Relaxed structures from a DFT study of cyclo[C(CH2CH3)CH2CH2CH2CH] adsorbed on Ni/Si-terminated NiSi(111)

They can include metastable forms and reference structures, such as a clean host or a free molecule. Learned potentials proposed many of the starting structures, and made any amorphous part.

A slab (C7H12Ni42Si48), relaxed in rev-vdW-DF2 with the first 51 atoms held:
109
Lattice="12.2077 0 0 -3.6401 9.4845 0 0 0 25" pbc="T T F"
Si 10.925 0.632 6
Si 5.643 3.794 6
Si 0.36 6.955 6
Ni 10.224 2.833 6.214
Ni 4.942 5.995 6.214
Ni -0.341 9.156 6.214
Si 5.426 0.475 6.349
Si 0.144 3.637 6.349
Si 7.069 6.798 6.349
Si 1.746 1.488 6.425
Si 8.671 4.65 6.425
Si 3.389 7.811 6.425
Ni 3.874 2.291 6.56
Ni -1.409 5.453 6.56
Ni 5.516 8.614 6.56
Si 8.455 1.331 6.774
Si 3.172 4.492 6.774
Si -2.11 7.654 6.774
Ni 6.365 2.25 7.511
Ni 1.083 5.412 7.511
Ni 8.008 8.573 7.511
Ni -0.119 1.743 7.78
Ni 6.806 4.905 7.78
Ni 1.523 8.066 7.78
Si 9.998 2.662 8.517
Si 4.716 5.824 8.517
Si -0.567 8.985 8.517
Ni 2.372 1.702 8.731
Ni 9.297 4.863 8.731
Ni 4.015 8.025 8.731
Si 6.102 0.357 8.942
Si 4.499 2.505 8.866
Si 0.82 3.518 8.942
Si -0.783 5.667 8.866
Si 7.745 6.68 8.942
Si 6.142 8.828 8.866
Ni 8.229 1.16 9.077
Ni 2.947 4.321 9.077
Ni -2.336 7.483 9.077
Si 0.603 0.2 9.291
Si 7.528 3.361 9.291
Si 2.246 6.522 9.291
Ni 10.721 1.119 10.028
Ni 5.438 4.28 10.028
Ni 0.156 7.441 10.028
Ni 4.236 0.612 10.296
Ni -1.046 3.773 10.296
Ni 5.879 6.934 10.296
Si 2.147 1.531 11.033
Si 9.072 4.692 11.033
Si 3.789 7.854 11.033
Ni 6.724 0.574 11.234
Ni 8.381 6.88 11.22
Ni 1.423 3.724 11.267
Si 8.852 1.371 11.389
Si 3.571 4.488 11.419
Si -1.693 7.679 11.416
Si 5.188 2.369 11.526
Si -0.113 5.538 11.475
Si 6.829 8.691 11.457
Ni 0.395 0.004 11.567
Ni 7.326 3.195 11.596
Ni 2.022 6.333 11.584
Si -0.319 2.221 11.773
Si 6.6 5.398 11.771
Si 1.339 8.558 11.791
Ni 4.464 6.285 12.53
Ni 9.729 3.138 12.64
Ni -0.778 9.475 12.554
Ni -2.004 5.773 12.841
Ni 4.937 8.882 12.802
Ni 3.288 2.613 12.884
Si 6.618 0.342 13.642
Si 8.181 6.58 13.605
Si 1.213 3.443 13.673
Ni 0.426 5.674 13.703
Ni 7.392 8.811 13.678
Ni 5.821 2.567 13.763
Si 0.946 0.022 13.934
Si 9.519 1.145 13.867
Ni -0.503 1.833 13.943
Ni 6.366 5.06 13.93
Si 2.568 6.361 13.939
Si 4.199 4.398 14.049
Si -1.034 7.561 13.99
Ni 1.175 8.209 13.983
Si 4.264 0.941 14.234
Si 7.967 3.419 14.183
Si 5.826 7.236 14.229
Si -1.185 4.126 14.322
C 8.714 3.692 15.977
C 10.239 4.054 16.109
H -2.261 6.201 16.189
H 8.467 1.534 16.346
H 11.087 2.033 16.318
H 8.13 4.557 16.335
H 0.296 5.726 16.433
C -1.833 5.413 16.839
C 8.467 2.483 16.916
C 10.822 2.894 16.961
C -0.421 5.809 17.266
H 7.49 2.549 17.416
H -0.467 3.179 17.493
H -0.401 6.854 17.609
H 9.722 5.391 17.731
C 9.665 2.478 17.875
H -0.051 5.182 18.09
H 9.827 1.498 18.349
H 9.522 3.218 18.679

A slab (C7H12Ni42Si48), relaxed in rev-vdW-DF2 with the first 51 atoms held:
109
Lattice="12.2077 0 0 -3.6401 9.4845 0 0 0 25" pbc="T T F"
Si 10.925 0.632 6
Si 5.643 3.794 6
Si 0.36 6.955 6
Ni 10.224 2.833 6.214
Ni 4.942 5.995 6.214
Ni -0.341 9.156 6.214
Si 5.426 0.475 6.349
Si 0.144 3.637 6.349
Si 7.069 6.798 6.349
Si 1.746 1.488 6.425
Si 8.671 4.65 6.425
Si 3.389 7.811 6.425
Ni 3.874 2.291 6.56
Ni -1.409 5.453 6.56
Ni 5.516 8.614 6.56
Si 8.455 1.331 6.774
Si 3.172 4.492 6.774
Si -2.11 7.654 6.774
Ni 6.365 2.25 7.511
Ni 1.083 5.412 7.511
Ni 8.008 8.573 7.511
Ni -0.119 1.743 7.78
Ni 6.806 4.905 7.78
Ni 1.523 8.066 7.78
Si 9.998 2.662 8.517
Si 4.716 5.824 8.517
Si -0.567 8.985 8.517
Ni 2.372 1.702 8.731
Ni 9.297 4.863 8.731
Ni 4.015 8.025 8.731
Si 6.102 0.357 8.942
Si 4.499 2.505 8.866
Si 0.82 3.518 8.942
Si -0.783 5.667 8.866
Si 7.745 6.68 8.942
Si 6.142 8.828 8.866
Ni 8.229 1.16 9.077
Ni 2.947 4.321 9.077
Ni -2.336 7.483 9.077
Si 0.603 0.2 9.291
Si 7.528 3.361 9.291
Si 2.246 6.522 9.291
Ni 10.721 1.119 10.028
Ni 5.438 4.28 10.028
Ni 0.156 7.441 10.028
Ni 4.236 0.612 10.296
Ni -1.046 3.773 10.296
Ni 5.879 6.934 10.296
Si 2.147 1.531 11.033
Si 9.072 4.692 11.033
Si 3.789 7.854 11.033
Ni 1.455 3.717 11.223
Ni 8.368 6.897 11.236
Ni 6.708 0.565 11.255
Si 8.855 1.327 11.417
Si 3.591 4.516 11.42
Si -1.711 7.699 11.394
Si 5.169 2.377 11.479
Si -0.096 5.533 11.452
Si 6.833 8.692 11.531
Ni 0.403 0.03 11.592
Ni 7.306 3.171 11.586
Ni 2.041 6.327 11.568
Si -0.335 2.23 11.766
Si 6.626 5.397 11.793
Si 1.326 8.544 11.764
Ni 9.747 3.125 12.533
Ni 4.509 6.314 12.558
Ni -0.841 9.465 12.652
Ni -1.986 5.723 12.8
Ni 3.276 2.608 12.852
Ni 4.933 8.938 12.883
Si 6.499 0.285 13.649
Si 1.243 3.403 13.594
Si 8.271 6.675 13.648
Ni 5.712 2.518 13.704
Ni 0.477 5.64 13.666
Ni 7.487 8.905 13.765
Ni -0.58 1.917 13.931
Si 7.849 3.207 13.948
Si 2.595 6.343 13.936
Si -1.025 7.457 13.866
Ni 1.147 8.15 13.929
Si 9.471 1.239 14.049
Si 4.253 4.395 13.999
Ni 6.459 5.054 13.986
Si 1.074 0.377 14.196
Si -1.109 4.091 14.235
Si 5.923 7.277 14.226
Si 4.117 0.959 14.326
C 1.869 0.438 16.006
H 1.658 3.26 15.995
C 3.376 0.851 16.133
H -1.892 8.872 16.33
H 6.214 0.277 16.412
H 4.038 2.972 16.437
H 0.487 8.312 16.45
H 0.044 1.523 16.661
C 1.1 1.39 16.948
C 3.358 2.223 16.875
C 1.902 2.69 16.91
C 0.51 9.287 16.972
C 5.596 0.157 17.317
H 1.687 3.359 17.757
H 5.667 1.093 17.889
H 3.707 2.058 17.909
H 2.412 8.843 17.92
H -0.06 9.142 17.912
H 1.111 0.974 17.972

A slab (C7H12Ni42Si48), relaxed in rev-vdW-DF2 with the first 51 atoms held:
109
Lattice="12.2077 0 0 -3.6401 9.4845 0 0 0 25" pbc="T T F"
Si 10.925 0.632 6
Si 5.643 3.794 6
Si 0.36 6.955 6
Ni 10.224 2.833 6.214
Ni 4.942 5.995 6.214
Ni -0.341 9.156 6.214
Si 5.426 0.475 6.349
Si 0.144 3.637 6.349
Si 7.069 6.798 6.349
Si 1.746 1.488 6.425
Si 8.671 4.65 6.425
Si 3.389 7.811 6.425
Ni 3.874 2.291 6.56
Ni -1.409 5.453 6.56
Ni 5.516 8.614 6.56
Si 8.455 1.331 6.774
Si 3.172 4.492 6.774
Si -2.11 7.654 6.774
Ni 6.365 2.25 7.511
Ni 1.083 5.412 7.511
Ni 8.008 8.573 7.511
Ni -0.119 1.743 7.78
Ni 6.806 4.905 7.78
Ni 1.523 8.066 7.78
Si 9.998 2.662 8.517
Si 4.716 5.824 8.517
Si -0.567 8.985 8.517
Ni 2.372 1.702 8.731
Ni 9.297 4.863 8.731
Ni 4.015 8.025 8.731
Si 6.102 0.357 8.942
Si 4.499 2.505 8.866
Si 0.82 3.518 8.942
Si -0.783 5.667 8.866
Si 7.745 6.68 8.942
Si 6.142 8.828 8.866
Ni 8.229 1.16 9.077
Ni 2.947 4.321 9.077
Ni -2.336 7.483 9.077
Si 0.603 0.2 9.291
Si 7.528 3.361 9.291
Si 2.246 6.522 9.291
Ni 10.721 1.119 10.028
Ni 5.438 4.28 10.028
Ni 0.156 7.441 10.028
Ni 4.236 0.612 10.296
Ni -1.046 3.773 10.296
Ni 5.879 6.934 10.296
Si 2.147 1.531 11.033
Si 9.072 4.692 11.033
Si 3.789 7.854 11.033
Ni 6.726 0.573 11.23
Ni 8.381 6.878 11.214
Ni 1.423 3.726 11.264
Si 8.852 1.377 11.392
Si 3.571 4.489 11.418
Si -1.693 7.681 11.415
Si 5.191 2.369 11.53
Si -0.112 5.54 11.475
Si 6.83 8.692 11.459
Ni 0.395 0.007 11.57
Ni 7.325 3.192 11.587
Ni 2.023 6.332 11.587
Si -0.322 2.224 11.769
Si 6.596 5.392 11.771
Si 1.341 8.558 11.791
Ni 4.469 6.285 12.533
Ni -0.776 9.475 12.553
Ni 9.71 3.146 12.653
Ni -2.006 5.78 12.838
Ni 4.941 8.886 12.805
Ni 3.291 2.616 12.881
Si 6.62 0.335 13.632
Si 8.171 6.58 13.587
Si 1.216 3.443 13.671
Ni 0.424 5.674 13.708
Ni 7.389 8.811 13.683
Ni 5.84 2.572 13.767
Si 0.947 0.005 13.94
Si 9.529 1.153 13.868
Ni -0.488 1.823 13.931
Ni 6.375 5.062 13.938
Si 2.567 6.357 13.946
Si 4.205 4.399 14.044
Si -1.029 7.559 13.999
Ni 1.177 8.207 13.984
Si 4.27 0.942 14.219
Si 5.819 7.242 14.239
Si 7.994 3.46 14.269
Si -1.184 4.116 14.294
H 9.141 6.507 15.917
C 8.784 3.625 16.121
C 10.32 3.944 16.084
H 6.468 1.92 16.331
H 8.987 1.46 16.353
H 10.881 3.091 16.505
H 7.174 5.135 16.497
H -0.819 5.813 16.657
C 8.54 2.312 16.903
C 8.157 4.826 16.892
C 9.192 5.948 16.869
C -1.684 5.202 16.962
C 7.086 1.992 17.24
H 9.046 6.683 17.675
H 7.014 1.031 17.77
H 9.124 2.388 17.843
H 6.636 2.765 17.88
H 7.995 4.516 17.94
H -1.508 4.89 18.007

A slab (C7H12Ni42Si48), relaxed in rev-vdW-DF2 with the first 51 atoms held:
109
Lattice="12.2077 0 0 -3.6401 9.4845 0 0 0 25" pbc="T T F"
Si 10.925 0.632 6
Si 5.643 3.794 6
Si 0.36 6.955 6
Ni 10.224 2.833 6.214
Ni 4.942 5.995 6.214
Ni -0.341 9.156 6.214
Si 5.426 0.475 6.349
Si 0.144 3.637 6.349
Si 7.069 6.798 6.349
Si 1.746 1.488 6.425
Si 8.671 4.65 6.425
Si 3.389 7.811 6.425
Ni 3.874 2.291 6.56
Ni -1.409 5.453 6.56
Ni 5.516 8.614 6.56
Si 8.455 1.331 6.774
Si 3.172 4.492 6.774
Si -2.11 7.654 6.774
Ni 6.365 2.25 7.511
Ni 1.083 5.412 7.511
Ni 8.008 8.573 7.511
Ni -0.119 1.743 7.78
Ni 6.806 4.905 7.78
Ni 1.523 8.066 7.78
Si 9.998 2.662 8.517
Si 4.716 5.824 8.517
Si -0.567 8.985 8.517
Ni 2.372 1.702 8.731
Ni 9.297 4.863 8.731
Ni 4.015 8.025 8.731
Si 6.102 0.357 8.942
Si 4.499 2.505 8.866
Si 0.82 3.518 8.942
Si -0.783 5.667 8.866
Si 7.745 6.68 8.942
Si 6.142 8.828 8.866
Ni 8.229 1.16 9.077
Ni 2.947 4.321 9.077
Ni -2.336 7.483 9.077
Si 0.603 0.2 9.291
Si 7.528 3.361 9.291
Si 2.246 6.522 9.291
Ni 10.721 1.119 10.028
Ni 5.438 4.28 10.028
Ni 0.156 7.441 10.028
Ni 4.236 0.612 10.296
Ni -1.046 3.773 10.296
Ni 5.879 6.934 10.296
Si 2.147 1.531 11.033
Si 9.072 4.692 11.033
Si 3.789 7.854 11.033
Ni 1.455 3.718 11.22
Ni 8.366 6.896 11.234
Ni 6.706 0.564 11.265
Si 8.853 1.328 11.418
Si 3.591 4.523 11.413
Si -1.714 7.693 11.389
Si 5.171 2.378 11.475
Si -0.094 5.53 11.458
Si 6.83 8.692 11.529
Ni 0.4 0.03 11.591
Ni 7.305 3.173 11.588
Ni 2.038 6.328 11.567
Si -0.327 2.233 11.771
Si 6.623 5.398 11.793
Si 1.324 8.545 11.773
Ni 9.749 3.125 12.533
Ni 4.507 6.317 12.556
Ni -0.844 9.46 12.639
Ni 3.276 2.62 12.83
Ni -1.987 5.722 12.798
Ni 4.93 8.941 12.885
Si 1.254 3.42 13.601
Si 8.268 6.679 13.646
Si 6.492 0.291 13.671
Ni 5.706 2.522 13.707
Ni 0.471 5.652 13.678
Ni 7.469 8.9 13.766
Ni -0.56 1.909 13.933
Si 7.848 3.2 13.948
Si 2.591 6.355 13.932
Si -1.042 7.464 13.871
Ni 1.137 8.164 13.942
Si 9.48 1.241 14.046
Si 4.253 4.402 13.994
Ni 6.461 5.053 13.987
Si 1.05 0.285 14.202
Si -1.105 4.087 14.232
Si 5.913 7.271 14.231
Si 4.083 0.983 14.303
C 1.836 0.409 16.009
H 3.063 3.069 16.017
C 3.323 0.893 16.099
H 0.323 1.973 16.328
H 0.598 8.427 16.353
H -1.86 8.848 16.358
C 3.228 2.281 16.774
H 5.264 0.285 16.858
C 0.997 1.337 16.93
C 0.584 9.395 16.894
H 4.162 2.543 17.298
H 0.347 0.752 17.599
C 1.998 2.222 17.692
H 1.589 3.223 17.897
C 0.206 9.123 18.352
H -0.837 8.785 18.45
H 2.254 1.77 18.66
H 0.85 8.33 18.759
H 3.981 0.527 18.983
